Relaxed structures: Cmc21 Si2N2O(100) on P63/mmc MoS2(0001)

2 cells of Si2N2O(100) on 6 of MoS2(0001), with [010] along [1-100]; the film is strained by +0.2% and −1.8% in the plane and +0.3% along its normal. The learned potential PET-MAD placed the film on the substrate, for up to three pairs of terminations. DFT then relaxed up to 6 Å on each side of the interface, with the rest of the substrate held and the rest of the film rigid, and the same atoms of each slab alone.

The interface (24 Mo, 40 N, 20 O, 48 S and 40 Si atoms), relaxed in r2SCAN+rVV10:
172
Lattice="0 5.4989 0 -9.5243 0 0 0 0 60.48" pbc="T T F"
S -7.938 0.918 7.08
S -4.763 0.918 7.08
S -1.589 0.918 7.08
S -6.351 3.667 7.08
S -3.176 3.667 7.08
S -0.001 3.667 7.08
Mo -6.352 1.833 8.635
Mo -3.177 1.833 8.635
Mo -0.002 1.833 8.635
Mo -7.939 4.583 8.635
Mo -4.764 4.583 8.635
Mo -1.59 4.583 8.635
S -7.939 0.918 10.191
S -4.764 0.918 10.191
S -1.589 0.918 10.191
S -6.352 3.668 10.191
S -3.177 3.668 10.191
S -0.002 3.668 10.191
S -6.349 1.833 13.241
S -3.175 1.833 13.241
S 0 1.833 13.241
S -7.937 4.582 13.241
S -4.762 4.582 13.241
S -1.587 4.582 13.241
Mo -7.937 0.916 14.796
Mo -4.762 0.916 14.796
Mo -1.587 0.916 14.796
Mo -6.349 3.666 14.796
Mo -3.175 3.666 14.796
Mo 0 3.666 14.796
S -6.349 1.833 16.352
S -3.175 1.833 16.352
S 0 1.833 16.352
S -7.937 4.582 16.352
S -4.762 4.582 16.352
S -1.587 4.582 16.352
S -7.937 0.916 19.442
S -4.762 0.916 19.442
S -1.587 0.916 19.442
S -6.349 3.666 19.442
S -3.175 3.666 19.442
S 0 3.666 19.442
Mo -6.349 1.833 20.997
Mo -3.175 1.833 20.997
Mo 0 1.833 20.997
Mo -7.937 4.582 20.997
Mo -4.762 4.582 20.997
Mo -1.587 4.582 20.997
S -7.937 0.916 22.553
S -4.762 0.916 22.553
S -1.587 0.916 22.553
S -6.349 3.666 22.553
S -3.175 3.666 22.553
S 0 3.666 22.553
S -9.513 1.837 25.608
S -6.335 1.842 25.612
S -3.164 1.844 25.615
S -7.926 4.567 25.622
S -4.751 4.585 25.622
S -1.575 4.573 25.623
Mo -7.923 0.909 27.153
Mo -4.749 0.926 27.166
Mo -1.578 0.914 27.159
Mo -9.514 3.659 27.188
Mo -6.335 3.668 27.183
Mo -3.164 3.671 27.183
S -9.506 1.803 28.697
S -6.35 1.822 28.721
S -3.155 1.829 28.729
S -7.922 4.588 28.737
S -4.751 4.61 28.719
S -1.58 4.595 28.735
O -4.907 2.977 31.072
O -0.238 3.118 31.083
Si -4.59 3.423 32.492
Si -9.366 3.455 32.51
Si -6.897 5.095 32.905
Si -2.131 5.096 32.915
N -7.684 3.648 33.023
N -2.923 3.654 33.035
N -5.257 5.035 32.992
N -0.495 5.052 33.028
N -7.668 0.927 33.546
N -2.91 0.93 33.539
N -5.25 2.322 33.729
N -0.487 2.33 33.729
Si -9.33 0.796 33.982
Si -4.572 0.782 33.968
Si -6.915 2.436 33.971
Si -2.156 2.435 33.97
O -4.794 0.332 35.519
O -0.031 0.337 35.526
O -7.267 2.712 35.534
O -2.503 2.708 35.534
Si -9.322 0.693 37.091
Si -4.56 0.693 37.091
Si -6.94 2.37 37.09
Si -2.178 2.37 37.09
N -7.662 0.847 37.453
N -2.9 0.847 37.453
N -5.281 2.215 37.455
N -0.519 2.215 37.455
N -7.662 3.595 38.052
N -2.9 3.595 38.052
N -5.281 4.964 38.051
N -0.518 4.964 38.051
Si -9.322 3.442 38.415
Si -4.56 3.442 38.415
Si -6.941 5.119 38.413
Si -2.179 5.119 38.413
O -4.821 3.095 39.979
O -0.058 3.095 39.979
O -7.201 5.466 39.978
O -2.439 5.466 39.978
Si -9.322 3.442 41.543
Si -4.56 3.442 41.543
Si -6.94 5.119 41.542
Si -2.178 5.119 41.542
N -7.662 3.597 41.905
N -2.9 3.597 41.905
N -5.281 4.965 41.907
N -0.519 4.965 41.907
N -7.662 0.846 42.504
N -2.9 0.846 42.504
N -5.281 2.215 42.503
N -0.518 2.215 42.503
Si -9.322 0.693 42.867
Si -4.56 0.693 42.867
Si -6.941 2.369 42.865
Si -2.179 2.369 42.865
O -4.821 0.345 44.432
O -0.058 0.345 44.432
O -7.201 2.716 44.43
O -2.439 2.716 44.43
Si -9.322 0.693 45.996
Si -4.56 0.693 45.996
Si -6.94 2.37 45.995
Si -2.178 2.37 45.995
N -7.662 0.847 46.358
N -2.9 0.847 46.358
N -5.281 2.215 46.36
N -0.519 2.215 46.36
N -7.662 3.595 46.956
N -2.9 3.595 46.956
N -5.281 4.964 46.955
N -0.518 4.964 46.955
Si -9.322 3.442 47.319
Si -4.56 3.442 47.319
Si -6.941 5.119 47.318
Si -2.179 5.119 47.318
O -4.865 3.116 48.882
O -0.102 3.116 48.882
O -7.188 5.472 48.88
O -2.425 5.472 48.88
Si -9.301 3.423 50.447
Si -4.539 3.423 50.447
Si -6.961 5.06 50.438
Si -2.199 5.06 50.438
N -7.642 3.539 50.737
N -2.88 3.539 50.737
N -5.295 4.936 50.84
N -0.533 4.936 50.84
Si -9.282 0.781 51.413
N -7.649 0.82 51.379
Si -4.52 0.781 51.413
N -2.886 0.82 51.379
N -5.313 2.221 51.402
N -0.551 2.221 51.402
Si -6.99 2.416 51.961
Si -2.228 2.416 51.961
O -7.319 2.702 53.415
O -2.557 2.702 53.415

The strained slab of Cmc21 Si2N2O(100) alone (40 N, 20 O and 40 Si atoms), relaxed in r2SCAN+rVV10:
100
Lattice="0 5.4989 0 -9.5243 0 0 0 0 35.84" pbc="T T F"
O -4.945 3.09 6.727
O -0.183 3.09 6.727
Si -9.382 3.421 8.169
Si -4.62 3.421 8.169
N -7.711 3.625 8.741
N -2.948 3.625 8.741
N -5.279 5.018 8.74
N -0.517 5.018 8.74
Si -6.912 5.059 8.698
Si -2.15 5.059 8.698
N -7.692 0.906 9.275
N -2.929 0.905 9.274
N -5.275 2.303 9.406
N -0.513 2.302 9.406
Si -9.357 0.776 9.686
Si -4.594 0.776 9.686
Si -6.935 2.416 9.679
Si -2.173 2.416 9.679
O -4.82 0.346 11.242
O -0.058 0.346 11.242
O -7.268 2.711 11.246
O -2.505 2.711 11.246
Si -9.336 0.704 12.807
Si -4.574 0.704 12.807
Si -6.954 2.381 12.806
Si -2.192 2.381 12.806
N -7.676 0.858 13.169
N -2.914 0.858 13.169
N -5.295 2.226 13.171
N -0.533 2.226 13.171
N -7.676 3.606 13.767
N -2.914 3.606 13.767
N -5.295 4.976 13.766
N -0.532 4.976 13.766
Si -9.336 3.453 14.13
Si -4.574 3.453 14.13
Si -6.955 5.13 14.129
Si -2.192 5.13 14.129
O -4.835 3.106 15.695
O -0.072 3.106 15.695
O -7.215 5.477 15.694
O -2.453 5.477 15.694
Si -9.336 3.454 17.259
Si -4.574 3.454 17.259
Si -6.954 5.13 17.258
Si -2.192 5.13 17.258
N -7.676 3.608 17.621
N -2.914 3.608 17.621
N -5.295 4.976 17.623
N -0.533 4.976 17.623
N -7.676 0.857 18.22
N -2.914 0.857 18.22
N -5.295 2.226 18.219
N -0.532 2.226 18.219
Si -9.336 0.704 18.583
Si -4.574 0.704 18.583
Si -6.955 2.381 18.581
Si -2.192 2.381 18.581
O -4.835 0.357 20.147
O -0.072 0.357 20.147
O -7.215 2.727 20.146
O -2.453 2.727 20.146
Si -9.336 0.704 21.711
Si -4.574 0.704 21.711
Si -6.954 2.381 21.711
Si -2.192 2.381 21.711
N -7.676 0.858 22.073
N -2.914 0.858 22.073
N -5.295 2.226 22.075
N -0.533 2.226 22.075
N -7.676 3.606 22.672
N -2.914 3.606 22.672
N -5.295 4.976 22.671
N -0.532 4.976 22.671
Si -9.336 3.453 23.035
Si -4.574 3.453 23.035
Si -6.955 5.13 23.033
Si -2.192 5.13 23.033
O -4.878 3.127 24.598
O -0.116 3.127 24.598
O -7.202 5.483 24.596
O -2.439 5.483 24.596
Si -9.315 3.434 26.163
Si -4.553 3.434 26.163
Si -6.975 5.071 26.154
Si -2.213 5.071 26.154
N -7.656 3.55 26.453
N -2.893 3.55 26.453
N -5.309 4.947 26.556
N -0.547 4.947 26.556
Si -9.296 0.793 27.129
N -7.662 0.831 27.094
Si -4.534 0.793 27.129
N -2.9 0.831 27.094
N -5.327 2.232 27.118
N -0.565 2.232 27.118
Si -7.004 2.427 27.677
Si -2.242 2.427 27.677
O -7.333 2.713 29.131
O -2.571 2.713 29.131
